Relaxed crystal structures

GaAlAsP (Pmm2), relaxed in r2SCAN+rVV10:
{"group": "Pmm2", "cell": {"a": 3.927, "b": 3.929, "c": 5.551}, "sites": [["Ga", "1a", 0, 0, 0], ["Al", "1d", 0.5, 0.5, 0.5167], ["As", "1b", 0, 0.5, 0.2584], ["P", "1c", 0.5, 0, 0.7578]]}

InGaAsP (Pmm2), relaxed in r2SCAN+rVV10:
{"group": "Pmm2", "cell": {"a": 4.046, "b": 4.073, "c": 5.803}, "sites": [["Ga", "1a", 0, 0, 0], ["In", "1d", 0.5, 0.5, 0.5163], ["As", "1b", 0, 0.5, 0.2362], ["P", "1c", 0.5, 0, 0.7777]]}
